Relaxed structures from a DFT study of the reaction O-H* + SnBr4 → O-SnBr3* + HBr (first ligand exchange) on hydroxylated β-Ga2O3(010), with 5.8 terminal OH and 5.8 bridging OH per nm²

They can include metastable forms and reference structures, such as a clean host or a free molecule. Learned potentials proposed many of the starting structures, and made any amorphous part.

A slab (Br3Ga48H31O88Sn), relaxed in r2SCAN+rVV10 with the first 64 atoms held:
171
Lattice="11.595 0 0 -2.9132 11.8541 0 0 0 30" pbc="T T F"
H 0.086 2.013 6
H 5.876 2.017 6.003
H 3.481 5.823 6.08
H 9.279 5.826 6.08
H 0.776 6.104 6.14
H 6.575 6.106 6.142
H 3.143 9.469 6.338
H 8.938 9.467 6.337
O 2.661 6.245 6.365
O 8.458 6.245 6.366
O -0.102 5.953 6.536
O 5.697 5.956 6.537
O 2.764 10.25 6.752
O 8.56 10.249 6.75
O -0.211 1.915 6.909
O 5.583 1.913 6.912
H -0.789 7.461 7.335
H 5.008 7.463 7.335
H 4.661 0.448 7.402
H 10.461 0.448 7.402
H -1.98 11.414 7.382
H 3.818 11.414 7.382
H 4.384 3.201 7.571
H 10.173 3.206 7.567
Ga 0.117 4.928 8.009
Ga 5.914 4.929 8.009
Ga 2.827 6.977 7.999
Ga 8.624 6.977 8
O 1.466 0.061 8.066
O 7.263 0.061 8.067
O -1.32 7.886 8.054
O 4.477 7.888 8.054
O 1.3 11.826 8.139
O 7.098 11.827 8.137
O 1.547 3.789 8.156
O 7.344 3.789 8.156
O 4.306 3.982 8.152
O 10.102 3.982 8.155
O 1.374 8.075 8.207
O 7.172 8.075 8.207
Ga 1.709 9.922 8.244
Ga 7.506 9.922 8.243
Ga 1.116 1.959 8.26
Ga 6.912 1.959 8.261
Ga 2.921 4.041 9.534
Ga 8.717 4.042 9.535
Ga 4.236 1.048 9.645
Ga 10.034 1.049 9.644
O 2.686 2.036 9.598
O 8.483 2.036 9.598
O 0.06 5.902 9.586
O 5.857 5.903 9.587
O 2.857 5.961 9.554
O 8.654 5.961 9.555
Ga -0.029 7.827 9.558
Ga 5.768 7.827 9.558
O 0.17 9.835 9.603
O 5.967 9.835 9.604
Ga -1.381 10.825 9.586
Ga 4.416 10.825 9.586
O 2.834 9.941 9.747
O 8.632 9.941 9.747
O 0.026 1.931 9.768
O 5.823 1.93 9.769
O -1.296 7.875 11.04
O 4.513 7.88 11.049
O 1.543 3.849 11.132
O 7.34 3.853 11.134
O 4.151 3.979 11.05
O 9.946 3.985 11.056
Ga -0.033 4.839 11.069
Ga 5.761 4.846 11.081
Ga 2.904 7.007 11.066
Ga 8.692 6.993 11.087
O 1.329 8.012 11.134
O 7.127 8.005 11.141
O 4.272 0.045 11.183
O 10.075 0.048 11.188
Ga 1.328 1.874 11.217
Ga 7.129 1.873 11.216
Ga 1.548 9.99 11.206
Ga 7.344 9.986 11.208
O -1.405 11.818 11.152
O 4.397 11.818 11.152
O 2.775 2.056 12.644
Ga 2.991 4.05 12.571
Ga 8.778 4.054 12.569
O 0.047 5.891 12.577
O 5.839 5.889 12.597
O 2.821 5.969 12.583
O 8.618 5.97 12.622
Ga -0.127 7.81 12.553
Ga 5.679 7.807 12.588
O 0.087 9.8 12.644
O 5.896 9.801 12.642
Ga 4.353 1.069 12.718
Ga 10.152 1.059 12.732
O 5.97 1.921 12.744
O 8.578 2.059 12.653
O 2.707 9.946 12.732
O 8.501 9.935 12.736
Ga -1.486 10.806 12.697
Ga 4.325 10.807 12.701
O 0.17 1.93 12.751
O 4.282 3.979 14.019
O 10.069 4.003 14.04
O -1.407 7.838 14.029
O 4.397 7.879 14.036
Ga 0.076 4.856 14.085
Ga 5.857 4.883 14.133
Ga 2.815 6.992 14.11
O 1.247 7.972 14.13
O 4.272 0.048 14.243
Ga 1.445 1.888 14.231
Ga 7.23 1.881 14.232
O 1.639 3.895 14.155
O 7.417 3.893 14.153
Ga 8.59 6.969 14.184
O 7.026 7.939 14.173
Ga 1.44 9.984 14.21
Ga 7.222 9.961 14.219
O -1.413 11.811 14.247
O 4.401 11.817 14.245
O 10.103 0.039 14.265
Ga 3.175 4.021 15.541
Ga 8.907 4.012 15.511
Ga -0.24 7.849 15.47
O 2.822 2.155 15.615
O 8.646 2.169 15.612
O 2.806 5.924 15.611
O 0.125 5.968 15.573
Ga 5.487 7.856 15.589
O 0.055 9.692 15.622
O 5.852 9.719 15.593
O 8.605 9.787 15.623
O 0.12 1.996 15.721
O 5.915 1.957 15.725
O 5.845 5.939 15.653
O 8.652 5.908 15.706
O 2.733 9.913 15.685
Ga 4.265 1.043 15.809
Ga 10.081 1.043 15.823
Ga -1.414 10.787 15.793
Ga 4.387 10.788 15.803
H -0.245 5.482 16.337
H 3.293 6.437 16.323
H 5.334 5.449 16.358
H 6.469 1.637 16.468
H 0.673 1.707 16.471
H 8.118 9.744 16.463
H 2.197 10.193 16.453
O 4.198 7.709 16.927
O 4.189 4.344 17.041
O 10.14 4.446 17.039
O -1.209 7.608 17.12
O 4.373 0.034 17.305
O -1.439 11.734 17.329
O 4.401 11.844 17.279
O 10.236 0.151 17.376
H 4.615 3.593 17.461
H 10.277 3.791 17.736
Sn 8.939 6.147 17.729
H -2.33 11.714 17.718
H 0.584 11.812 17.713
H 9.358 0.006 17.76
H 4.583 7.464 17.774
H 3.594 11.717 17.797
H -0.945 8.155 17.871
Br 7.279 8.054 18.126
Br 7.282 4.228 18.199
Br -1.487 6.138 19.956

A slab (Br3Ga48H31O88Sn), relaxed in r2SCAN+rVV10 with the first 64 atoms held:
171
Lattice="11.595 0 0 -2.9132 11.8541 0 0 0 30" pbc="T T F"
H 0.086 2.013 6
H 5.876 2.017 6.003
H 3.481 5.823 6.08
H 9.279 5.826 6.08
H 0.776 6.104 6.14
H 6.575 6.106 6.142
H 3.143 9.469 6.338
H 8.938 9.467 6.337
O 2.661 6.245 6.365
O 8.458 6.245 6.366
O -0.102 5.953 6.536
O 5.697 5.956 6.537
O 2.764 10.25 6.752
O 8.56 10.249 6.75
O -0.211 1.915 6.909
O 5.583 1.913 6.912
H -0.789 7.461 7.335
H 5.008 7.463 7.335
H 4.661 0.448 7.402
H 10.461 0.448 7.402
H -1.98 11.414 7.382
H 3.818 11.414 7.382
H 4.384 3.201 7.571
H 10.173 3.206 7.567
Ga 0.117 4.928 8.009
Ga 5.914 4.929 8.009
Ga 2.827 6.977 7.999
Ga 8.624 6.977 8
O 1.466 0.061 8.066
O 7.263 0.061 8.067
O -1.32 7.886 8.054
O 4.477 7.888 8.054
O 1.3 11.826 8.139
O 7.098 11.827 8.137
O 1.547 3.789 8.156
O 7.344 3.789 8.156
O 4.306 3.982 8.152
O 10.102 3.982 8.155
O 1.374 8.075 8.207
O 7.172 8.075 8.207
Ga 1.709 9.922 8.244
Ga 7.506 9.922 8.243
Ga 1.116 1.959 8.26
Ga 6.912 1.959 8.261
Ga 2.921 4.041 9.534
Ga 8.717 4.042 9.535
Ga 4.236 1.048 9.645
Ga 10.034 1.049 9.644
O 2.686 2.036 9.598
O 8.483 2.036 9.598
O 0.06 5.902 9.586
O 5.857 5.903 9.587
O 2.857 5.961 9.554
O 8.654 5.961 9.555
Ga -0.029 7.827 9.558
Ga 5.768 7.827 9.558
O 0.17 9.835 9.603
O 5.967 9.835 9.604
Ga -1.381 10.825 9.586
Ga 4.416 10.825 9.586
O 2.834 9.941 9.747
O 8.632 9.941 9.747
O 0.026 1.931 9.768
O 5.823 1.93 9.769
O 4.15 3.977 11.046
O -1.295 7.875 11.041
O 4.511 7.881 11.047
O 1.541 3.849 11.127
O 7.341 3.849 11.134
O 9.946 3.984 11.054
Ga -0.035 4.838 11.067
Ga 5.762 4.839 11.071
Ga 2.904 7.006 11.07
Ga 8.692 6.992 11.088
O 1.332 8.014 11.136
O 7.126 8.006 11.139
O 4.273 0.048 11.187
O 10.075 0.047 11.187
Ga 1.33 1.87 11.213
Ga 7.129 1.868 11.221
Ga 1.553 9.994 11.213
Ga 7.343 9.986 11.206
O -1.405 11.815 11.152
O 4.399 11.814 11.157
O 2.772 2.056 12.642
Ga 2.982 4.049 12.558
Ga 8.778 4.047 12.568
O 0.048 5.897 12.571
O 5.842 5.89 12.578
O 2.819 5.968 12.589
O 8.62 5.965 12.622
Ga -0.121 7.814 12.552
Ga 5.678 7.809 12.582
O 5.892 9.801 12.644
Ga 4.356 1.072 12.726
Ga 10.148 1.056 12.734
O 0.163 1.932 12.741
O 5.978 1.914 12.746
O 8.578 2.059 12.659
O 0.093 9.796 12.65
O 8.502 9.932 12.731
O 2.71 9.953 12.744
Ga -1.482 10.799 12.695
Ga 4.326 10.818 12.72
O 4.278 3.991 14.003
O 10.074 4.008 14.034
O -1.397 7.831 14.03
O 4.4 7.852 14.041
O 1.636 3.903 14.139
Ga 0.075 4.865 14.079
Ga 5.861 4.881 14.101
Ga 2.818 6.968 14.133
O 1.264 7.967 14.148
Ga 1.419 1.882 14.22
O 7.418 3.892 14.163
Ga 8.598 6.964 14.184
O 7.035 7.931 14.159
Ga 1.454 9.992 14.23
Ga 7.229 9.958 14.214
O -1.425 11.807 14.242
O 10.093 0.037 14.266
O 4.264 0.057 14.254
Ga 7.23 1.876 14.261
O 4.389 11.82 14.274
Ga 3.168 3.995 15.506
Ga 8.928 4.013 15.509
Ga -0.229 7.852 15.47
O 2.762 2.149 15.611
O 8.646 2.178 15.624
O 5.883 5.937 15.623
O 0.14 5.966 15.574
Ga 5.51 7.853 15.574
O 0.054 9.695 15.618
O 5.862 9.705 15.578
O 8.608 9.779 15.62
O 0.091 2.008 15.704
O 5.85 1.962 15.652
O 2.832 5.891 15.651
O 8.672 5.908 15.712
O 2.734 9.943 15.712
Ga 10.064 1.031 15.835
Ga 4.22 1.053 15.823
Ga -1.415 10.789 15.79
Ga 4.405 10.785 15.837
H 5.892 2.69 16.295
H -0.231 5.477 16.336
H 3.351 6.406 16.346
H 5.434 5.446 16.352
H 0.651 1.737 16.454
H 8.112 9.774 16.456
H 2.209 10.263 16.476
O 4.418 4.034 16.887
O 4.229 7.648 16.914
O 10.15 4.442 17.046
O -1.183 7.604 17.126
O 4.369 0.035 17.301
O -1.435 11.718 17.335
O 10.284 0.144 17.38
O 4.618 11.587 17.427
H 6.732 0.176 17.732
H 10.276 3.782 17.739
Sn 8.962 6.152 17.735
H -2.339 11.725 17.697
H 0.588 11.792 17.722
H 6.49 11.803 17.748
H 4.115 4.007 17.798
H 4.594 7.655 17.803
H -0.96 8.195 17.856
Br 7.309 8.065 18.139
Br 7.286 4.256 18.231
Br -1.455 6.129 19.959

A slab (Br3Ga48H31O88Sn), relaxed in r2SCAN+rVV10 with the first 64 atoms held:
171
Lattice="11.595 0 0 -2.9132 11.8541 0 0 0 30" pbc="T T F"
H 0.086 2.013 6
H 5.876 2.017 6.003
H 3.481 5.823 6.08
H 9.279 5.826 6.08
H 0.776 6.104 6.14
H 6.575 6.106 6.142
H 3.143 9.469 6.338
H 8.938 9.467 6.337
O 2.661 6.245 6.366
O 8.458 6.245 6.366
O -0.102 5.953 6.536
O 5.697 5.956 6.538
O 8.56 10.249 6.75
O 2.764 10.25 6.752
O -0.211 1.915 6.909
O 5.583 1.913 6.912
H -0.789 7.461 7.334
H 5.008 7.463 7.335
H 4.661 0.448 7.402
H 10.461 0.448 7.402
H -1.98 11.414 7.382
H 3.818 11.414 7.382
H 4.384 3.201 7.571
H 10.173 3.206 7.567
Ga 0.117 4.928 8.009
Ga 5.914 4.929 8.009
Ga 2.827 6.977 7.999
Ga 8.624 6.977 8
O 1.466 0.061 8.066
O 7.262 0.062 8.067
O -1.32 7.886 8.054
O 4.476 7.888 8.054
O 1.3 11.826 8.138
O 7.098 11.827 8.137
O 1.547 3.789 8.156
O 7.344 3.789 8.156
O 4.306 3.982 8.152
O 10.102 3.982 8.155
O 1.374 8.075 8.206
O 7.172 8.075 8.206
Ga 1.709 9.922 8.244
Ga 7.506 9.922 8.244
Ga 1.116 1.959 8.26
Ga 6.912 1.959 8.261
Ga 2.921 4.041 9.534
Ga 8.717 4.042 9.535
Ga 4.236 1.048 9.644
Ga 10.034 1.049 9.644
O 2.686 2.036 9.598
O 8.483 2.036 9.598
O 0.06 5.902 9.586
O 5.857 5.903 9.587
O 2.857 5.961 9.554
O 8.654 5.961 9.554
Ga -0.03 7.827 9.558
Ga 5.768 7.827 9.558
O 0.17 9.834 9.603
O 5.967 9.835 9.604
Ga -1.381 10.825 9.586
Ga 4.416 10.825 9.586
O 2.834 9.941 9.747
O 8.632 9.941 9.747
O 0.026 1.931 9.768
O 5.823 1.93 9.769
O 4.156 3.985 11.05
O -1.292 7.885 11.038
O 4.508 7.874 11.045
O 1.541 3.849 11.132
O 7.338 3.854 11.136
O 9.942 3.98 11.055
Ga -0.04 4.838 11.069
Ga 5.767 4.854 11.094
Ga 2.895 7.009 11.058
Ga 8.699 7.003 11.072
O 1.329 8.017 11.136
O 7.128 8.008 11.137
O 10.07 0.047 11.186
O 4.276 0.05 11.188
Ga 1.326 1.871 11.22
Ga 7.125 1.874 11.216
Ga 1.546 9.995 11.21
Ga 7.346 9.992 11.211
O -1.401 11.819 11.154
O 4.393 11.814 11.155
Ga 2.987 4.045 12.554
Ga 8.773 4.05 12.579
O 0.043 5.902 12.569
O 5.841 5.889 12.622
O 2.813 5.963 12.572
O 8.616 5.968 12.592
Ga -0.129 7.824 12.564
Ga 5.683 7.806 12.562
O 0.09 9.815 12.639
O 5.891 9.79 12.645
Ga 4.351 1.07 12.727
Ga 10.145 1.064 12.731
O 0.168 1.918 12.741
O 5.965 1.93 12.742
O 2.776 2.067 12.662
O 8.566 2.057 12.651
O 2.706 9.938 12.742
O 8.508 9.941 12.737
Ga -1.48 10.82 12.71
Ga 4.323 10.803 12.704
O 4.272 4.027 14.03
O 10.057 4 14.024
O 4.396 7.846 14.036
O -1.412 7.87 14.016
Ga 0.044 4.887 14.087
Ga 2.791 7 14.081
Ga 8.616 6.957 14.14
O 1.236 7.968 14.136
O 7.059 7.951 14.149
O 10.063 0.02 14.243
Ga 7.224 1.887 14.23
O 1.605 3.895 14.159
O 7.431 3.918 14.182
Ga 5.872 4.893 14.179
Ga 1.433 9.977 14.221
Ga 7.25 9.961 14.226
O 4.276 0.054 14.259
Ga 1.398 1.889 14.264
O -1.427 11.83 14.264
O 4.366 11.811 14.252
Ga 3.122 4.018 15.478
Ga 5.565 7.844 15.499
Ga -0.293 7.863 15.528
O 5.831 2.037 15.624
O 8.59 2.127 15.598
O 2.798 2.184 15.649
Ga 8.969 3.983 15.574
O 2.763 5.899 15.582
O 0.094 5.964 15.584
O 0.051 9.713 15.58
O 5.824 9.68 15.595
O 0.03 1.945 15.656
O 8.667 5.898 15.671
O 5.839 5.953 15.703
O 2.74 9.861 15.724
O 8.546 9.891 15.721
Ga 10.016 1.001 15.819
Ga 4.24 1.056 15.818
Ga -1.404 10.805 15.815
Ga 4.378 10.794 15.803
H -0.082 2.751 16.203
H -0.358 5.474 16.313
H 3.153 6.391 16.334
H 9.167 6.401 16.376
H 6.274 2.237 16.465
H 2.203 10.24 16.455
H 8.01 10.25 16.467
O 10.398 4.02 16.824
O 4.354 7.41 17.047
O -1.283 7.512 17.039
O 4.128 4.25 17.116
O 4.469 0.055 17.302
O 7.308 11.819 17.28
O -1.216 11.549 17.437
O 4.498 11.593 17.408
H -1.662 8.262 17.507
H 0.878 0.103 17.742
H 10.12 4.055 17.744
Sn 5.568 5.72 17.725
H 4.214 8.078 17.731
H 0.68 11.747 17.698
H 6.446 11.68 17.706
H 3.624 11.825 17.752
H 3.828 3.747 17.884
Br 7.264 3.808 18.049
Br 7.219 7.624 18.212
Br 4.43 5.651 19.965

A slab (Br3Ga48H31O88Sn), relaxed in r2SCAN+rVV10 with the first 64 atoms held:
171
Lattice="11.595 0 0 -2.9132 11.8541 0 0 0 30" pbc="T T F"
H 0.086 2.013 6
H 5.876 2.017 6.003
H 3.481 5.823 6.08
H 9.279 5.826 6.08
H 0.776 6.104 6.14
H 6.575 6.106 6.142
H 3.143 9.469 6.338
H 8.938 9.467 6.337
O 2.661 6.245 6.365
O 8.458 6.245 6.366
O -0.102 5.953 6.536
O 5.697 5.956 6.537
O 2.764 10.25 6.752
O 8.56 10.249 6.75
O -0.211 1.915 6.909
O 5.583 1.913 6.912
H -0.789 7.461 7.335
H 5.008 7.463 7.335
H 4.661 0.448 7.402
H 10.461 0.448 7.402
H -1.98 11.414 7.382
H 3.818 11.414 7.382
H 4.384 3.201 7.571
H 10.173 3.206 7.567
Ga 0.117 4.928 8.009
Ga 5.914 4.929 8.009
Ga 2.827 6.977 7.999
Ga 8.624 6.977 8
O 1.466 0.061 8.066
O 7.263 0.061 8.067
O -1.32 7.886 8.054
O 4.477 7.888 8.054
O 1.3 11.826 8.139
O 7.098 11.827 8.137
O 1.547 3.789 8.156
O 7.344 3.789 8.156
O 4.306 3.982 8.152
O 10.102 3.982 8.155
O 1.374 8.075 8.207
O 7.172 8.075 8.207
Ga 1.709 9.922 8.244
Ga 7.506 9.922 8.243
Ga 1.116 1.959 8.26
Ga 6.912 1.959 8.261
Ga 2.921 4.041 9.534
Ga 8.717 4.042 9.535
Ga 4.236 1.048 9.645
Ga 10.034 1.049 9.644
O 2.686 2.036 9.598
O 8.483 2.036 9.598
O 0.06 5.902 9.586
O 5.857 5.903 9.587
O 2.857 5.961 9.554
O 8.654 5.961 9.555
Ga -0.029 7.827 9.558
Ga 5.768 7.827 9.558
O 0.17 9.835 9.603
O 5.967 9.835 9.604
Ga -1.381 10.825 9.586
Ga 4.416 10.825 9.586
O 2.834 9.941 9.747
O 8.632 9.941 9.747
O 0.026 1.931 9.768
O 5.823 1.93 9.769
O 4.15 3.978 11.046
O 9.945 3.979 11.049
O -1.294 7.877 11.041
O 4.505 7.88 11.04
O 1.541 3.846 11.136
O 7.337 3.848 11.135
Ga -0.038 4.836 11.068
Ga 5.762 4.84 11.069
Ga 2.9 7 11.075
Ga 8.694 6.999 11.078
O 1.329 8.009 11.136
O 7.13 8.016 11.141
O 4.273 0.043 11.184
O 10.075 0.049 11.188
Ga 1.327 1.87 11.221
Ga 7.128 1.87 11.222
Ga 1.549 9.986 11.204
Ga 7.348 9.994 11.217
O -1.399 11.816 11.155
O 4.393 11.815 11.156
Ga 2.986 4.043 12.561
Ga 8.781 4.041 12.569
O 0.046 5.894 12.572
O 5.851 5.908 12.566
O 2.816 5.96 12.597
O 8.612 5.959 12.6
Ga -0.129 7.808 12.565
Ga 5.676 7.825 12.567
O 0.091 9.797 12.647
O 5.892 9.803 12.648
Ga 4.351 1.063 12.718
Ga 10.147 1.064 12.734
O 0.171 1.922 12.746
O 5.965 1.921 12.75
O 2.776 2.059 12.662
O 8.57 2.058 12.653
O 2.71 9.935 12.731
O 8.51 9.945 12.75
Ga -1.476 10.816 12.71
Ga 4.323 10.811 12.709
O 4.293 4.006 13.992
O 10.087 4.001 14.006
O -1.414 7.848 14.023
O 4.395 7.847 14.02
Ga 0.077 4.89 14.095
Ga 5.88 4.901 14.086
Ga 2.81 6.963 14.142
O 1.24 7.928 14.146
O 4.275 0.015 14.242
O 10.063 0.028 14.249
O 1.635 3.906 14.182
O 7.427 3.903 14.174
Ga 8.599 6.952 14.151
O 7.061 7.964 14.17
Ga 1.443 9.932 14.204
Ga 7.259 9.962 14.248
Ga 1.399 1.901 14.264
Ga 7.209 1.898 14.263
O -1.417 11.832 14.26
O 4.339 11.827 14.261
Ga 3.216 4.01 15.517
Ga 9.009 3.979 15.535
Ga -0.301 7.841 15.534
Ga 5.504 7.864 15.54
O 8.594 2.147 15.599
O 2.793 2.167 15.638
O 0.111 5.95 15.617
O 5.922 5.977 15.588
O 0.071 9.686 15.593
O 5.843 9.709 15.589
O 0.039 1.939 15.675
O 5.835 1.979 15.711
O 2.864 5.897 15.682
O 8.665 5.873 15.68
O 2.781 9.799 15.663
Ga 4.223 1.046 15.752
Ga 10.007 1.008 15.827
O 8.558 9.939 15.778
Ga -1.377 10.801 15.801
Ga 4.382 10.798 15.801
H 5.638 2.854 16.14
H -0.078 2.753 16.209
H 5.501 5.487 16.334
H -0.331 5.466 16.355
H 3.388 6.392 16.378
H 9.182 6.377 16.374
H 2.246 10.019 16.444
H 8.019 10.393 16.484
O 4.605 4.066 16.783
O 10.355 4.018 16.854
O -1.362 7.517 17.015
O 4.468 7.51 17.029
O 4.521 0.001 17.269
O 7.311 11.796 17.264
O -0.996 11.597 17.378
O 4.453 11.609 17.385
H -1.743 8.283 17.453
H 4.212 8.248 17.589
H 1.261 0.38 17.677
H 4.425 3.774 17.69
H 6.443 11.648 17.676
H 0.697 11.744 17.663
H 10.052 3.846 17.752
Sn 6.119 0.675 18.587
Br 7.82 2.516 19.005
Br 4.228 2.193 19.47
Br 3.131 10.804 20.36
